Relaxed structures: amorphous SiO2/HfO2 with an oxide layer of 50% Te and 50% V

Each slab has the added oxide between SiO2 below and HfO2 above. Learned potentials melted, quenched and relaxed it. DFT then relaxed only its middle, for up to 12 steps.

A slab (Hf24O114Si24Te4V4), relaxed in r2SCAN:
170
Lattice="10.5 0 0 0 10.5 0 0 0 30" pbc="T T F"
O 8.519 3.264 5.33
O 7.074 5.351 5.259
O 4.987 6.878 5.419
O 9.658 9.838 5.45
O 0.181 1.954 5.598
O 0.359 4.674 5.611
O 10.15 7.222 5.622
O 5.812 2.971 5.697
O 3.707 4.437 5.734
O 2.232 6.563 5.689
O 7.643 7.976 5.699
Si 7.146 3.866 5.927
Si 6.57 6.749 5.909
Si 9.993 3.36 6.021
Si 3.713 6.039 6.082
Si 9.18 8.419 6.126
Si 0.029 0.477 6.25
Si 0.732 6.16 6.19
O 3.584 1.677 6.342
Si 4.358 3.107 6.431
O 1.559 10.446 6.458
Si 2.772 0.63 7.301
O 6.54 6.491 7.498
O 9.819 3.483 7.633
O 7.267 3.893 7.552
O 9.779 0.637 7.694
O 3.912 6.239 7.686
O 9.44 8.628 7.745
O 0.684 6.24 7.82
O 3.672 9.899 7.902
O 4.418 3.445 8.001
O 2.139 1.494 8.529
Si 8.556 4.02 8.507
Si 5.299 6.483 8.509
O 8.817 5.601 8.83
Si 9.726 9.904 8.771
Si 10.251 6.317 9.181
O 5.175 7.976 9.175
Si 4.245 9.309 9.314
O 0.708 9.835 9.373
Si 4.674 3.677 9.56
O 5.266 5.226 9.62
O 8.582 10.255 9.829
O 8.562 3.19 9.899
O 5.118 0.008 9.982
Si 2.085 2.076 10.028
O 9.866 7.655 10.073
O 5.744 2.608 10.204
O 0.657 2.765 10.238
O 3.255 3.205 10.268
O 0.628 5.477 10.261
O 3.009 8.932 10.29
Si 1.651 9.736 10.688
O 2.137 0.774 11.027
Si 5.635 1.173 10.972
Si 9.743 2.892 10.983
Si 8.528 0.207 11.382
O 7.009 0.657 11.648
O 9.454 1.48 11.722
Si 9.88 8.005 11.713
O 0.801 8.963 11.797
Si 0.444 5.304 11.864
O 8.205 7.133 11.986
O 9.842 4.102 12.066
O 4.674 1.355 12.243
O 8.947 9.393 12.246
O 1.838 4.783 12.476
O 0.03 6.71 12.523
O 5.552 6.597 12.576
O 4.375 4.358 12.987
Te 6.868 7.959 12.951
Si 2.848 4.09 13.476
O 2.7 2.459 13.564
Si 3.986 1.463 13.669
Te 5.987 5.076 13.732
O 3.537 10.466 14.145
O 7.638 1.831 14.641
O 7.094 6.979 14.563
O 4.973 2.093 14.831
O 2.531 4.616 14.989
O 5.207 5.363 15.383
O 4.59 7.978 15.453
V 4.3 9.642 15.527
V 6.511 1.636 15.744
O 9.834 6.86 15.737
O 5.845 10.332 15.676
Te 2.34 3.381 16.439
Te 9.588 1.072 16.603
Hf 5.943 6.873 16.586
O 7.616 5.504 16.713
O 6.738 2.906 16.893
O 0.715 4.147 16.947
O 3.485 9.963 16.923
O 7.796 0.5 16.96
V 8.896 6.747 16.984
O 7.594 8.084 17.013
O 0.025 10.036 16.983
O 3.693 4.226 17.451
O 9.76 2.059 18.234
O 5.343 8.241 18.285
Hf 7.089 4.217 18.432
O 5.754 5.789 18.377
O 9.745 7.482 18.375
Hf 7.102 9.521 18.523
O 5.485 0.307 18.706
O 2.143 2.822 18.73
O 9.041 5.062 18.693
O 2.092 8.105 18.659
O 1.982 0.107 18.836
Hf 0.331 4.044 19.007
Hf 0.389 9.281 18.958
Hf 3.714 9.438 18.967
O 5.285 3.396 19.142
O 2.057 5.193 19.099
O 8.965 10.077 19.088
V 3.578 3.992 19.332
O 7.505 2.617 19.766
O 7.37 7.963 19.94
Hf 5.638 6.849 20.117
Hf 9.015 1.302 20.193
Hf 5.591 1.62 20.232
Hf 9.064 6.639 20.204
Hf 2.046 6.844 20.241
Hf 1.936 1.461 20.274
O 3.875 7.915 20.423
O 0.186 2.646 20.46
O 0.281 7.913 20.539
O 3.61 2.736 20.621
O 3.954 5.335 20.568
O 7.241 5.457 20.602
O 0.309 0.114 20.688
O 3.802 0.204 20.654
O 7.171 0.263 20.684
O 0.191 5.38 20.669
O 2.023 1.308 22.327
O 5.528 1.305 22.326
O 9.026 1.308 22.33
O 2.022 6.559 22.328
O 5.527 6.556 22.324
O 9.028 6.557 22.324
O 2.026 4.03 22.523
O 5.526 4.028 22.517
O 9.027 4.028 22.526
O 2.025 9.281 22.526
O 5.527 9.277 22.52
O 9.025 9.28 22.52
Hf 0.277 5.145 22.812
Hf 3.776 5.144 22.808
Hf 7.277 5.143 22.806
Hf 0.274 10.395 22.812
Hf 3.777 10.393 22.809
Hf 7.276 10.395 22.811
Hf 2.026 2.557 23.912
Hf 5.526 2.558 23.91
Hf 9.025 2.557 23.916
Hf 2.025 7.808 23.914
Hf 5.527 7.806 23.91
Hf 9.025 7.806 23.91
O 0.276 1.263 24.287
O 3.775 1.261 24.281
O 7.276 1.262 24.286
O 0.276 3.705 24.34
O 3.777 3.703 24.335
O 7.272 3.705 24.337
O 0.274 6.512 24.287
O 3.778 6.51 24.282
O 7.277 6.512 24.28
O 0.273 8.955 24.338
O 3.777 8.952 24.336
O 7.275 8.954 24.337

A slab (Hf24O114Si24Te4V4), relaxed in r2SCAN:
170
Lattice="10.5 0 0 0 10.5 0 0 0 30" pbc="T T F"
O 1.726 0.815 5.32
O 8.563 4.352 5.373
O 9.904 9.843 5.441
O 4.494 1.259 5.519
O 8.873 7.211 5.453
O 7.326 1.817 5.644
O 9.898 2.016 5.678
O 2.766 3.223 5.701
O 5.592 3.574 5.925
Si 0.227 0.651 5.982
Si 2.967 1.622 6.012
Si 8.208 5.837 6.029
O 6.58 5.995 5.982
Si 8.563 2.838 6.059
Si 5.797 2.002 6.186
O 1.761 5.754 6.206
Si 9.53 8.482 6.268
Si 2.728 4.519 6.655
Si 5.654 4.928 6.79
O 0.451 7.987 6.822
O 4.114 5.325 6.916
Si 1.43 6.865 7.357
O 8.553 8.902 7.482
O 0.432 0.506 7.598
O 2.876 1.287 7.606
O 8.64 5.703 7.6
O 8.455 3.114 7.673
O 5.712 1.647 7.757
O 2.737 7.598 7.987
O 2.188 3.916 8.07
O 6.353 4.644 8.237
Si 7.969 4.474 8.447
Si 1.719 0.686 8.581
O 0.811 6.047 8.609
O 6.681 10.021 8.9
Si 8.082 9.222 8.979
Si 5.953 0.932 9.144
O 2.138 9.747 9.158
Si 1.71 4.862 9.326
Si 3.081 8.465 9.29
O 4.684 8.708 9.354
O 7.815 7.814 9.761
O 4.517 0.917 9.875
O 1.282 1.473 9.926
O 9.073 10.132 9.882
O 8.406 4.492 9.968
O 6.878 1.908 10.068
O 3.092 5.331 10.107
O 0.821 4.2 10.467
O 3.097 7.984 10.899
Te 4.502 4.382 11.017
Si 4.661 8.569 11.015
O 3.577 2.813 11.263
Si 7.483 7.653 11.355
Si 4.24 0.989 11.49
Si 1.25 1.077 11.519
O 5.859 7.62 11.526
Si 9.072 10.223 11.517
Si 8.251 4.676 11.566
Si 6.993 1.985 11.687
O 4.826 9.924 11.837
O 7.861 6.185 11.885
O 0.134 10.444 11.884
O 2.723 0.64 12.015
Si 0.619 3.938 12.048
O 8.335 8.865 12.042
O 8.205 0.995 12.096
O 7.19 3.554 12.069
O 5.538 1.666 12.333
O 0.82 2.386 12.361
O 9.586 4.328 12.357
O 4.508 4.974 12.806
O 1.384 4.886 13.116
O 9.821 6.862 13.888
V 0.204 5.637 14.376
Te 3.667 5.819 14.418
O 7.009 8.484 14.43
O 3.595 8.848 14.456
Te 5.094 0.375 14.956
O 5.193 6.624 15.092
O 9.756 4.493 15.263
O 1.079 9.125 15.389
O 1.299 6.273 15.561
O 5.976 1.927 15.65
V 2.697 9.364 15.712
O 3.382 0.582 15.835
O 3.963 4.525 15.754
V 7.201 8.743 15.978
O 8.562 9.859 15.959
O 5.709 9.764 16.323
Te 1.5 2.676 16.735
O 7.098 4.35 16.673
O 6.886 7.183 16.838
O 0.389 1.208 16.912
Hf 5.512 5.645 16.912
Hf 0.562 7.721 16.91
O 2.836 8.21 17.048
O 9.385 6.721 17.107
V 6.77 2.429 17.194
Hf 9.124 4.561 17.189
O 8.62 2.516 17.295
Hf 9.131 0.353 17.629
O 0.48 3.927 17.688
O 7.021 0.963 18.012
O 0.063 9.342 18.002
O 3.981 6.328 18.233
O 7.796 9.056 18.222
O 2.494 2.348 18.277
O 5.605 3.089 18.263
O 1.439 6.842 18.606
Si 2.959 7.618 18.728
O 6.332 5.854 18.833
Hf 7.942 7.099 18.818
O 9.138 5.354 19.17
O 2.425 9.262 19.186
O 5.263 9.811 19.358
O 9.147 0.193 19.695
O 9.458 7.832 19.997
Hf 7.156 9.825 19.956
Hf 0.337 9.544 20.054
Hf 2.258 2.699 20.213
O 3.875 4.081 20.234
Hf 4.925 5.846 20.24
O 3.793 7.608 20.237
Hf 5.498 2.675 20.293
Hf 0.197 6.18 20.254
O 3.869 1.418 20.491
Hf 3.787 9.871 20.517
O 6.824 7.906 20.605
O 1.372 0.824 20.705
O 1.231 4.418 20.71
O 6.654 1.105 20.811
O 6.376 4.386 20.839
O 1.218 7.873 20.895
O 5.215 2.67 22.397
O 10.465 2.67 22.391
O 5.213 6.172 22.398
O 10.463 6.171 22.393
O 5.212 9.671 22.398
O 10.463 9.669 22.392
O 2.494 2.671 22.591
O 7.742 2.671 22.595
O 2.492 6.17 22.591
O 7.74 6.173 22.595
O 2.491 9.671 22.592
O 7.74 9.671 22.595
Hf 1.38 0.921 22.875
Hf 6.629 0.922 22.883
Hf 1.381 4.419 22.876
Hf 6.631 4.421 22.881
Hf 1.379 7.92 22.876
Hf 6.627 7.922 22.885
Hf 3.966 2.669 23.982
Hf 9.218 2.67 23.979
Hf 3.963 6.169 23.982
Hf 9.216 6.171 23.979
Hf 3.963 9.67 23.982
Hf 9.216 9.67 23.979
O 0.011 0.921 24.347
O 0.012 4.418 24.347
O 0.011 7.921 24.35
O 2.818 0.921 24.405
O 5.26 0.92 24.355
O 8.071 0.922 24.408
O 2.82 4.42 24.406
O 5.26 4.42 24.352
O 8.072 4.423 24.407
O 2.818 7.92 24.404
O 5.259 7.92 24.357
O 8.071 7.923 24.408

A slab (Hf24O114Si24Te4V4), relaxed in r2SCAN:
170
Lattice="10.5 0 0 0 10.5 0 0 0 30" pbc="T T F"
O 9.453 1.031 5.3
O 2.692 1.472 5.312
O 0.976 9.902 5.292
O 3.265 4.152 5.534
O 9.105 8.671 5.498
O 3.424 9.337 5.485
O 4.354 6.725 5.558
O 8.498 3.562 5.681
Si 9.963 10.041 5.811
O 0.69 3.065 5.93
Si 2.359 10.477 5.907
O 5.934 4.643 5.97
O 8.193 6.123 6.025
Si 9.647 2.476 6.095
Si 2.338 2.895 6.062
Si 4.397 5.188 6.173
Si 4.208 8.184 6.305
Si 7.524 4.675 6.41
Si 8.807 7.499 6.631
O 5.645 8.907 6.583
O 9.979 10.101 7.433
O 2.252 0.192 7.539
O 10.143 7.243 7.495
O 2.799 2.696 7.619
O 9.347 2.107 7.658
O 3.961 5.355 7.741
O 3.351 7.867 7.658
O 7.769 8.031 7.738
O 7.481 0.161 7.785
Si 6.704 9.219 7.768
O 7.533 4.379 7.996
Si 9.003 0.622 8.215
Si 2.952 1.328 8.483
Si 3.072 6.487 8.493
O 1.5 6.109 8.627
O 4.458 0.77 8.747
Si 0.162 6.993 9.004
O 5.924 9.177 9.159
Si 7.758 3.827 9.451
O 6.704 2.633 9.698
O 0.25 8.468 9.682
O 9.358 0.385 9.751
O 2.137 1.421 9.915
O 9.246 3.269 9.867
Si 5.048 10.277 9.926
O 3.677 6.785 9.988
O 9.789 6.138 10.068
O 7.492 5.03 10.502
Si 9.811 9.509 10.531
O 3.978 9.348 10.745
O 8.368 8.839 10.866
O 5.926 0.585 11.028
Si 4.299 7.758 11.135
Si 6.562 2.064 11.214
O 5.923 7.568 11.23
Si 8.807 5.621 11.263
Si 9.448 2.934 11.45
O 0.245 10.05 11.717
Te 1.756 0.94 11.763
Si 7.35 8.023 11.834
O 0.349 2.231 11.862
O 8.062 2.158 11.887
O 5.545 2.996 12.029
O 9.487 4.422 12.135
O 8.247 6.74 12.27
O 3.055 2.26 12.59
O 3.632 7.452 12.586
O 3.703 4.775 12.828
Si 4.257 3.245 12.992
O 6.992 8.945 13.102
V 3.782 6.19 13.881
O 8.299 0.538 14.019
Si 7.785 9.515 14.357
O 4.87 3.118 14.508
O 5.276 6.058 14.492
O 9.051 8.69 14.923
O 2.651 5.834 15.142
Te 6.418 4.032 15.252
Te 8.955 1.694 15.398
O 3.977 8.242 15.501
O 7.178 2.249 15.691
O 8.883 4.456 15.739
O 6.866 9.499 15.747
O 2.926 2.042 16.073
O 7.914 6.717 16.722
O 8.999 0.434 16.765
O 5.739 4.146 16.935
V 9.18 5.641 16.886
Te 8.367 8.941 16.855
Hf 2.057 5.524 17.077
O 0.112 6.754 17.117
V 3.981 8.41 17.085
O 1.331 0.34 17.242
O 0.7 4.12 17.152
V 2.788 1.189 17.389
O 4.077 10.21 17.504
O 2.567 7.515 17.666
O 5.301 7.469 17.768
O 3.499 4.891 18.388
O 8.93 4.953 18.5
O 4.196 2.005 18.645
O 7.243 9.61 18.569
O 1.722 2.146 18.815
O 6.698 2.136 18.931
O 9.603 2.079 18.888
O 9.822 9.228 18.865
Hf 5.407 3.816 18.965
Hf 5.546 0.378 19.135
Hf 0.207 3.747 19.102
O 1.182 5.652 19.134
Hf 0.596 7.644 19.089
Hf 0.366 0.454 19.234
O 6.262 5.735 19.226
O 1.809 9.301 19.28
Si 5.565 7.284 19.472
O 5.059 8.922 19.641
O 9.329 7.231 20.214
O 4.171 6.933 20.339
Hf 8.263 9.186 20.328
Hf 8.151 2.149 20.391
Hf 2.808 5.416 20.358
Hf 8.057 5.554 20.353
Hf 2.961 2.107 20.457
O 4.032 0.374 20.587
O 4.126 3.822 20.604
Hf 3.243 8.929 20.561
O 9.298 0.377 20.671
O 9.307 3.927 20.672
O 6.795 7.508 20.705
O 6.778 0.347 20.84
O 1.528 3.767 20.826
O 6.786 3.841 20.8
O 1.442 0.669 20.925
O 1.699 7.355 20.877
O 2.694 2.13 22.517
O 7.945 2.129 22.518
O 2.694 5.623 22.515
O 7.943 5.626 22.519
O 2.692 9.128 22.512
O 7.942 9.127 22.517
O 0.166 2.132 22.713
O 5.416 2.124 22.706
O 0.164 5.628 22.71
O 5.416 5.621 22.711
O 0.165 9.128 22.712
O 5.415 9.123 22.709
Hf 1.28 0.38 22.999
Hf 6.531 0.375 22.999
Hf 1.284 3.88 23.001
Hf 6.534 3.874 22.999
Hf 1.279 7.377 22.996
Hf 6.53 7.373 23
Hf 3.948 2.123 24.1
Hf 9.197 2.129 24.104
Hf 3.945 5.621 24.1
Hf 9.196 5.626 24.103
Hf 3.943 9.123 24.097
Hf 9.193 9.126 24.102
O 2.65 0.375 24.472
O 5.092 0.373 24.521
O 7.9 0.377 24.474
O 10.342 0.379 24.524
O 2.653 3.878 24.476
O 5.095 3.87 24.525
O 7.902 3.877 24.476
O 10.345 3.88 24.529
O 2.649 7.378 24.468
O 5.09 7.372 24.524
O 7.898 7.38 24.475
O 10.341 7.376 24.525

A slab (Hf24O114Si24Te4V4), relaxed in r2SCAN:
170
Lattice="10.5 0 0 0 10.5 0 0 0 30" pbc="T T F"
O 9.097 1.572 5.174
O 8.231 4.339 5.262
O 7.171 6.848 5.264
O 8.261 9.441 5.319
O 0.413 10.182 5.563
Si 9.341 0.075 5.825
O 5.529 4.785 5.934
Si 7.1 5.345 5.944
O 3.192 10.084 5.915
Si 8.939 3.014 5.966
Si 7.196 8.347 5.952
O 5.653 8.899 5.969
O 5.599 0.946 6.148
O 2.897 3.779 6.387
O 10.487 3.394 6.476
Si 4.717 10.113 6.535
Si 1.708 10.411 6.547
O 1.726 1.472 6.985
O 7.702 2.66 6.989
Si 4.393 4.19 6.993
Si 1.526 3.075 7.051
Si 6.295 1.896 7.286
O 9.164 0.213 7.442
O 7.541 5.536 7.504
O 7.702 8.119 7.481
O 5.116 2.912 7.688
O 1.435 9.415 7.803
O 4.487 10.1 8.144
O 4.138 5.215 8.225
Si 7.386 6.855 8.448
O 6.744 0.899 8.478
O 1.603 3.578 8.584
Si 8.28 0.438 8.763
O 5.848 6.997 8.947
Si 1.516 9.291 9.395
O 9.003 1.699 9.455
Si 4.963 5.761 9.517
O 8.403 6.719 9.678
Si 4.329 10.046 9.751
O 8.162 9.767 9.873
O 0.722 8.017 9.986
O 3.026 9.11 9.95
O 0.848 0.124 10.056
Si 1.259 3.814 10.13
O 5.922 4.609 10.192
O 3.99 0.969 10.458
O 5.606 9.425 10.488
O 10.209 3.661 10.553
O 1.693 5.29 10.569
O 4.026 6.383 10.662
Si 9.203 2.431 10.86
O 2.171 2.783 10.933
Si 7.095 9.515 11.09
Si 8.378 6.812 11.3
O 7.778 3.001 11.379
Si 6.78 4.268 11.549
Si 3.071 1.65 11.608
Si 2.767 5.948 11.575
Si 0.601 7.83 11.604
Si 0.59 0.263 11.668
O 7.512 8.099 11.735
O 9.934 1.383 11.894
O 7.699 5.523 11.946
O 9.869 6.851 11.897
O 1.982 7.221 12.218
O 0.229 9.287 12.238
O 7.192 0.147 12.251
O 2.024 0.639 12.327
O 3.282 4.928 12.707
O 3.964 2.322 12.751
O 5.811 4.083 12.813
Si 4.298 3.804 13.311
V 7.113 10.312 14.024
O 5.971 9.229 14.21
O 8.707 9.594 14.438
O 4.185 3.847 14.897
O 6.804 1.204 15.039
O 9.506 6.973 15.087
O 1.055 8.773 15.095
V 9.792 8.557 15.371
Te 8.28 4.954 15.706
Te 2.745 8.759 16.018
O 2.297 1.775 16.061
O 6.867 3.988 16.537
O 9.755 3.965 16.471
Hf 3.603 3.475 16.715
O 6.046 7.153 16.702
O 6.504 9.898 16.844
O 1.82 4.375 16.86
O 2.49 7.167 16.939
O 9.44 8.919 16.969
Te 6.79 1.28 17.124
O 8.257 5.999 17.246
O 5.019 1.942 17.266
O 2.032 9.909 17.322
V 1.756 1.173 17.515
O 0.109 1.564 17.686
V 5.999 8.426 17.725
Te 0.35 4.953 17.801
O 4.359 5.045 17.761
O 4.314 8.74 17.927
Hf 6.449 5.284 18.194
O 2.834 2.273 18.449
Hf 3.522 6.857 18.737
O 0.498 7.644 18.927
O 7.379 8.331 18.9
Hf 9.366 8.701 19.045
O 6.392 0.801 19.097
O 6.131 3.569 19.248
O 0.353 3.679 19.248
O 5.494 6.872 19.272
O 1.291 0.353 19.538
Hf 4.633 2.101 19.63
O 7.804 5.401 19.746
O 2.214 5.664 19.666
Hf 10.234 1.678 19.776
O 9.017 10.49 19.905
O 2.841 8.183 20.279
O 4.052 0.449 20.462
O 8.526 2.33 20.693
O 3.668 3.431 20.704
O 9.073 7.595 20.694
Hf 1.005 7.232 20.775
Hf 7.232 0.447 20.898
Hf 1.832 3.944 20.929
Hf 7.192 3.866 20.949
Hf 7.101 7.234 20.856
Hf 2.398 10.088 20.943
O 6.03 2.076 21.411
O 0.833 2.198 21.378
O 6.405 9.123 21.367
O 0.573 5.441 21.545
O 0.682 9.075 21.516
O 6.128 5.558 21.557
O 2.001 0.307 23.095
O 7.253 0.314 23.102
O 2.003 3.811 23.096
O 7.253 3.805 23.102
O 2.003 7.309 23.1
O 7.252 7.309 23.101
O 4.725 0.31 23.291
O 9.974 0.308 23.291
O 4.725 3.808 23.295
O 9.975 3.81 23.293
O 4.726 7.308 23.296
O 9.974 7.309 23.294
Hf 0.59 2.059 23.577
Hf 5.843 2.059 23.587
Hf 0.591 5.56 23.583
Hf 5.84 5.558 23.585
Hf 0.59 9.059 23.581
Hf 5.84 9.06 23.582
Hf 3.253 0.307 24.681
Hf 8.506 0.308 24.685
Hf 3.253 3.807 24.683
Hf 8.506 3.808 24.686
Hf 3.254 7.307 24.684
Hf 8.505 7.308 24.685
O 1.959 2.06 25.05
O 4.401 2.056 25.109
O 7.21 2.062 25.065
O 9.654 2.058 25.106
O 1.959 5.559 25.058
O 4.401 5.557 25.109
O 7.21 5.56 25.058
O 9.652 5.559 25.109
O 1.959 9.063 25.056
O 4.4 9.058 25.106
O 7.21 9.062 25.056
O 9.652 9.059 25.109

A slab (Hf24O114Si24Te4V4), relaxed in r2SCAN:
170
Lattice="10.5 0 0 0 10.5 0 0 0 30" pbc="T T F"
O 8.244 7.063 5.14
O 8.393 4.509 5.15
O 7.973 9.884 5.225
O 0.347 5.81 5.362
O 7.394 2.097 5.492
O 5.726 4.216 5.625
O 3.001 4.612 5.654
Si 9.213 5.822 5.677
O 9.852 1.128 5.829
Si 7.237 3.66 5.929
Si 8.248 0.815 6.001
Si 8.273 8.459 5.982
O 0.649 3.451 6.072
Si 1.443 4.853 6.165
O 4.195 2.248 6.261
Si 4.308 3.884 6.349
O 9.821 8.393 6.418
Si 0.405 1.994 6.709
O 1.873 1.411 6.959
O 1.326 9.439 7.229
Si 3.43 1.327 7.349
O 9.158 5.789 7.303
O 7.431 8.527 7.397
O 7.485 3.846 7.542
O 3.8 10.243 7.454
O 7.784 0.582 7.555
O 1.698 5.361 7.695
Si 0.031 8.687 7.821
O 4.382 4.26 7.953
O 3.086 7.684 8.016
O 10.147 2.132 8.104
Si 2.68 9.255 8.076
Si 8.338 4.94 8.4
Si 7.905 9.722 8.436
Si 1.965 6.646 8.634
O 0.535 7.417 8.691
O 3.798 1.893 8.821
O 9.495 9.501 8.765
Si 4.18 3.412 9.329
O 7.27 5.716 9.314
O 9.271 4.066 9.421
Si 9.364 2.428 9.538
O 2.676 9.865 9.613
O 7.847 1.8 9.841
O 7.221 9.764 9.87
O 2.317 6.253 10.14
O 5.228 0.671 10.19
O 2.87 3.742 10.2
O 5.532 3.768 10.195
Si 6.807 0.72 10.51
Si 6.571 4.976 10.613
Si 3.937 10.257 10.615
O 10.149 2.012 10.906
O 4.464 8.774 10.99
Si 2.205 4.919 11.085
O 5.644 6.188 11.223
O 0.688 4.59 11.488
O 7.745 4.474 11.59
O 9.459 6.67 11.646
O 3.312 0.627 11.843
V 9.476 5.082 12.001
O 10.202 10.118 12.017
O 6.852 0.697 12.107
Te 5.86 7.863 12.055
Si 10.184 1.186 12.331
O 3.218 5.178 12.321
Te 0.768 8.4 12.461
O 1.115 1.593 13.116
Si 2.446 0.589 13.194
O 4.451 7.511 13.226
O 8.93 1.562 13.333
Si 3.272 6.364 13.427
O 1.811 7.017 13.444
O 1.971 9.562 13.425
O 7.235 7.084 13.545
Si 7.511 0.772 13.587
O 9.515 4.908 13.627
O 10.086 8.144 13.917
O 7.809 9.728 14.024
V 8.351 8.09 14.338
O 3.215 1.165 14.526
O 6.384 1.294 14.646
O 3.756 5.7 14.789
O 0.476 0.368 15.587
Hf 1.528 2.076 15.631
Hf 4.948 0.57 15.916
O 10.19 2.969 15.883
O 2.066 4.101 15.862
O 8.392 7.756 15.92
Te 9.833 4.789 16.054
O 3.768 9.349 16.133
O 7.982 4.459 16.304
O 4.703 3.919 16.351
V 3.415 5.007 16.369
O 6.278 9.718 16.515
O 2.362 6.818 16.654
Te 0.213 9.45 16.829
O 4.939 6.696 16.905
V 3.682 7.949 17.126
O 8.869 10.157 17.195
O 2.412 1.73 17.264
Hf 6.602 3.399 17.314
O 5.497 1.666 17.465
Si 7.375 9.605 17.648
O 10.459 4.859 17.936
O 0.437 0.263 18.206
O 3.031 5.166 18.324
O 10.308 7.832 18.327
O 2.339 8.445 18.358
O 5.77 4.629 18.496
O 7.457 8.229 18.483
O 8.118 2.836 18.65
Hf 1.413 6.56 18.702
Hf 6.071 6.653 18.68
O 4.668 8.252 18.674
O 7.194 0.275 18.8
O 3.721 0.267 19.077
Hf 9.202 0.958 19.081
Hf 1.999 1.328 19.224
O 8.028 5.821 19.174
Hf 9.306 4.308 19.625
Hf 5.458 0.891 19.684
O 0.025 2.344 19.786
Hf 4.16 4.339 19.89
Hf 8.984 7.615 19.867
O 2.731 2.947 20.016
O 10.414 6.012 20.238
Hf 3.361 8.873 20.207
O 9.296 9.877 20.224
O 5.476 2.792 20.269
O 5.148 6.22 20.333
O 2.2 7.07 20.497
O 1.713 10.112 20.486
O 5.387 9.716 20.702
O 7.552 7.259 21.347
O 9.287 4.013 21.667
O 9.9 8.072 21.666
O 4.165 4.53 21.909
O 6.795 1.149 22.018
O 9.502 1.253 22.046
O 6.693 4.596 22.027
O 4.232 8 22.033
Hf 0.09 10.06 21.983
O 4.182 1.151 22.069
Hf 0.741 6.619 22.234
O 1.41 4.623 22.252
Hf 5.672 2.877 22.404
Hf 5.778 6.41 22.434
Hf 0.34 2.821 22.511
O 1.482 0.964 22.576
Hf 5.579 10.09 22.747
O 1.504 8.568 22.782
Hf 8.353 7.832 23.106
O 6.378 8.359 23.236
Hf 8.264 4.524 23.43
O 9.657 6.256 23.442
O 9.092 9.731 23.545
Hf 8.132 1.21 23.582
Hf 2.958 4.626 23.554
Hf 3.058 1.347 23.715
Hf 3.198 7.973 23.691
O 4.305 2.947 23.945
O 7.026 2.963 23.913
O 7.227 6.198 23.932
O 4.383 6.238 23.953
O 1.929 6.382 23.995
O 9.501 2.88 24.064
O 1.827 2.956 24.116
O 3.759 9.928 24.14
O 6.516 0.267 24.322
